Relaxed surfaces of GeO (P212121)

Miller indices refer to the conventional cell with roughly a = 4.8 Å, b = 5.1 Å, c = 10.9 Å. A slab's termination, or an adsorbate's site, needn't be the most stable one. Unless it was free, the lattice is the bulk crystal's, which may come from another functional.

A (010) slab (24 Ge and 24 O atoms), relaxed in r2SCAN:
48
Lattice="4.622 0 0 0 10.6054 0 0 0 29.3083" pbc="T T F"
O 1.424 3.921 6.904
Ge 0.523 5.433 7.245
Ge 2.729 2.955 7.637
O 3.789 4.528 8.25
Ge 1.856 7.828 8.82
O 1.504 6.017 9.013
Ge 4.332 10.431 9.49
O 2.125 3.289 9.64
Ge 2.929 4.986 9.84
O 0.4 8.569 9.78
O 1.128 0.654 10.384
Ge 1.004 2.569 10.903
Ge 3.59 7.956 10.864
O 3.428 9.841 11.172
Ge 1.916 0.014 12.049
O 2.423 1.891 12.089
Ge 0.434 5.3 12.185
O 4.572 7.222 12.235
O 3.578 4.527 13.077
Ge 3.573 2.595 13.395
Ge 1.408 7.79 13.512
O 1.255 5.902 13.902
O 2.109 3.222 14.563
Ge 4.214 10.356 14.557
O 0.202 8.524 14.745
Ge 2.719 5.053 14.751
O 1.056 0.6 15.406
Ge 0.903 2.487 15.797
Ge 3.36 7.898 15.914
O 3.355 9.83 16.231
O 2.361 1.919 17.073
Ge 1.877 10.603 17.123
O 4.51 7.193 17.219
Ge 0.395 5.316 17.259
O 3.505 4.538 18.137
Ge 3.343 2.653 18.445
Ge 1.307 7.872 18.406
O 1.183 5.957 18.925
O 1.911 3.266 19.529
Ge 4.004 10.289 19.469
O 0.186 8.592 19.668
Ge 2.601 5.128 19.819
O 0.807 0.714 20.296
Ge 0.455 2.525 20.488
O 3.144 9.83 21.059
Ge 4.204 8.258 21.671
Ge 1.788 0.13 22.064
O 0.887 9.224 22.404

A (010) slab (24 Ge and 24 O atoms), relaxed in r2SCAN:
48
Lattice="4.622 0 0 0 10.6054 0 0 0 28.9822" pbc="T T F"
O 0.312 7.01 7.007
Ge 0.625 5.304 7.405
Ge 2.426 3.29 7.489
O 3.603 4.689 8.038
Ge 1.435 7.873 8.209
O 1.368 6.009 9.014
O 1.983 3.35 9.346
Ge 4.149 10.462 9.28
O 0.185 8.65 9.495
Ge 2.795 5.099 9.831
O 0.99 0.711 10.164
Ge 0.836 2.58 10.667
Ge 3.513 7.979 10.746
O 3.314 9.941 10.968
Ge 1.806 0.08 11.817
O 2.268 2.009 11.844
Ge 0.552 5.416 12.125
O 0.111 7.319 12.08
O 3.643 4.647 12.939
Ge 3.505 2.679 13.13
Ge 1.452 7.913 13.4
O 1.332 6.001 13.804
O 2.118 3.317 14.361
Ge 4.133 10.42 14.351
Ge 2.8 5.117 14.631
O 0.193 8.62 14.621
O 0.979 0.698 15.178
Ge 0.859 2.61 15.583
Ge 3.428 7.982 15.852
O 3.29 9.95 16.044
Ge 1.759 0.113 16.857
O 2.2 2.016 16.902
O 0.043 7.311 17.138
Ge 0.505 5.383 17.165
O 3.619 4.638 18.015
Ge 3.42 2.677 18.236
Ge 1.475 7.883 18.315
O 1.321 6.013 18.818
Ge 4.138 10.401 19.151
O 2.126 3.347 19.487
O 0.328 8.653 19.636
Ge 2.784 5.159 19.702
O 0.943 0.707 19.968
Ge 0.876 2.57 20.773
O 3.33 9.992 20.945
Ge 4.507 8.593 21.493
Ge 1.686 0.001 21.577
O 1.999 1.708 21.975

A (110) slab (32 Ge and 32 O atoms), relaxed in r2SCAN:
64
Lattice="6.8333 0 0 0 10.6054 0 0 0 26.6106" pbc="T T F"
Ge 5.926 0.154 6.978
Ge 0.614 2.71 7.321
O 5.597 2.037 7.462
Ge 2.537 10.464 7.509
O 0.872 0.785 7.552
O 1.946 8.774 7.655
O 4.286 4.545 7.927
Ge 3.961 2.791 7.974
O 5.483 9.944 8.646
Ge 5.806 7.97 8.835
O 1.958 5.975 8.938
O 4.065 7.287 8.897
O 0.726 3.331 9.129
Ge 2.238 7.898 9.211
Ge 3.795 5.44 9.438
Ge 0.347 5.219 9.522
Ge 2.743 0.105 10.423
Ge 6.189 10.457 10.364
O 5.77 8.601 10.721
Ge 4.248 2.572 10.756
O 4.536 0.656 10.929
O 2.416 1.931 10.942
Ge 0.662 2.688 10.968
O 1.01 4.588 11.244
O 2.348 9.889 12.048
Ge 2.63 7.956 12.205
O 5.614 5.959 12.303
O 0.879 7.262 12.304
O 4.425 3.277 12.459
Ge 5.85 7.902 12.475
Ge 3.971 5.148 12.778
Ge 0.573 5.433 12.885
Ge 6.439 0.13 13.726
Ge 3.041 10.451 13.833
Ge 1.162 2.599 14.135
O 2.587 8.58 14.152
O 1.398 0.656 14.308
O 6.133 1.96 14.307
Ge 4.382 2.653 14.406
O 4.664 4.586 14.562
O 6.002 9.891 15.367
Ge 6.35 7.99 15.643
O 2.476 5.959 15.682
O 4.596 7.234 15.669
O 1.242 3.298 15.889
Ge 2.764 7.875 15.854
Ge 0.823 5.154 16.246
Ge 4.269 5.408 16.187
Ge 6.665 10.521 17.089
Ge 3.217 0.138 17.173
Ge 4.774 2.595 17.4
O 6.286 8.634 17.482
O 5.054 0.673 17.673
O 2.947 1.984 17.713
Ge 1.206 2.667 17.776
O 1.529 4.641 17.964
Ge 3.051 8.094 18.637
O 2.726 9.848 18.684
O 5.066 3.472 18.955
Ge 4.475 5.161 19.101
O 6.14 6.088 19.059
O 1.415 7.339 19.148
Ge 6.398 8.013 19.29
Ge 1.086 5.457 19.632

A (100) slab (24 Ge and 24 O atoms), relaxed in r2SCAN:
48
Lattice="5.033 0 0 0 10.6054 0 0 0 28.1112" pbc="T T F"
O 3.719 1.099 6.858
Ge 3.443 2.773 7.399
Ge 1.311 4.682 7.601
Ge 2.396 0.171 7.773
O 0.144 3.24 8.101
O 2.512 1.911 8.856
O 3.429 9.827 9.133
Ge 3.834 7.951 9.157
O 1.813 4.558 9.406
Ge 1.101 2.717 9.769
Ge 4.946 10.509 10.118
O 2.407 7.312 10.263
O 4.969 8.603 10.595
Ge 2.666 5.474 10.871
O 4.038 0.625 11.63
Ge 1.259 7.876 11.733
Ge 3.768 2.581 11.781
O 1.018 5.872 11.775
Ge 2.372 0.091 12.487
O 0.072 3.232 12.963
O 2.576 1.871 13.195
Ge 0.186 5.146 13.333
Ge 3.704 7.935 13.736
O 3.211 9.825 13.949
O 1.822 4.522 14.162
Ge 1.329 2.632 14.375
Ge 4.847 10.449 14.778
O 2.457 7.174 14.917
O 4.961 8.534 15.148
Ge 2.661 5.394 15.624
O 4.015 0.569 16.336
Ge 1.265 7.884 16.33
Ge 3.774 2.573 16.378
O 0.995 5.928 16.482
Ge 2.367 0.171 17.24
O 0.064 3.301 17.516
O 2.626 2.009 17.848
Ge 0.087 5.206 17.993
Ge 3.932 8.02 18.342
O 3.22 9.86 18.705
Ge 1.199 2.648 18.955
O 1.604 4.525 18.978
O 2.521 7.214 19.255
O 4.889 8.542 20.011
Ge 2.637 5.474 20.338
Ge 3.722 9.984 20.51
Ge 1.59 8.076 20.712
O 1.314 6.402 21.253

A (101) slab (24 Ge and 24 O atoms), relaxed in r2SCAN with the first 16 atoms held:
48
Lattice="5.033 0 0 0 11.5689 0 0 0 26.3886" pbc="T T F"
O 4.233 9.025 11.187
Ge 2.525 8.226 11.707
Ge 3.605 5.078 12.006
Ge 3.944 10.798 11.978
Ge 2.508 2.016 12.683
O 3.316 6.864 12.767
O 2.362 3.951 12.88
O 2.671 9.688 12.99
O 0.155 10.925 13.398
O 4.878 5.092 13.509
O 0.8 2.179 13.622
Ge 5.025 7.028 13.706
Ge 1.089 3.965 14.382
Ge 1.428 9.815 14.411
Ge 0.008 0.818 14.682
O 1.717 0.019 15.201
O 4.121 11.257 7.057
Ge 2.69 10.13 7.339
Ge 1.888 4.188 7.736
Ge 3.908 6.859 7.757
Ge 3.648 1.172 7.972
O 3.561 8.636 8.383
O 2.473 5.785 8.564
O 2.502 11.463 8.876
O 0.068 1.263 9.22
O 0.813 4.06 9.239
O 5.028 6.904 9.335
Ge 0.089 8.881 9.504
Ge 1.263 5.786 10.15
Ge 1.263 0.055 10.209
Ge 0.07 2.699 10.457
O 1.719 1.883 10.961
O 4.236 7.16 15.428
Ge 2.586 6.345 15.932
Ge 3.78 3.258 16.239
Ge 3.779 8.989 16.18
Ge 2.606 0.163 16.884
O 2.512 2.14 17.053
O 3.33 4.983 17.15
O 2.584 7.78 17.169
O 5.019 9.149 17.512
O 4.989 3.259 17.825
O 1.045 0.408 18.005
Ge 1.131 7.871 18.417
Ge 1.392 2.184 18.632
Ge 4.405 4.855 18.653
Ge 0.174 10.483 19.05
O 1.605 9.356 19.332
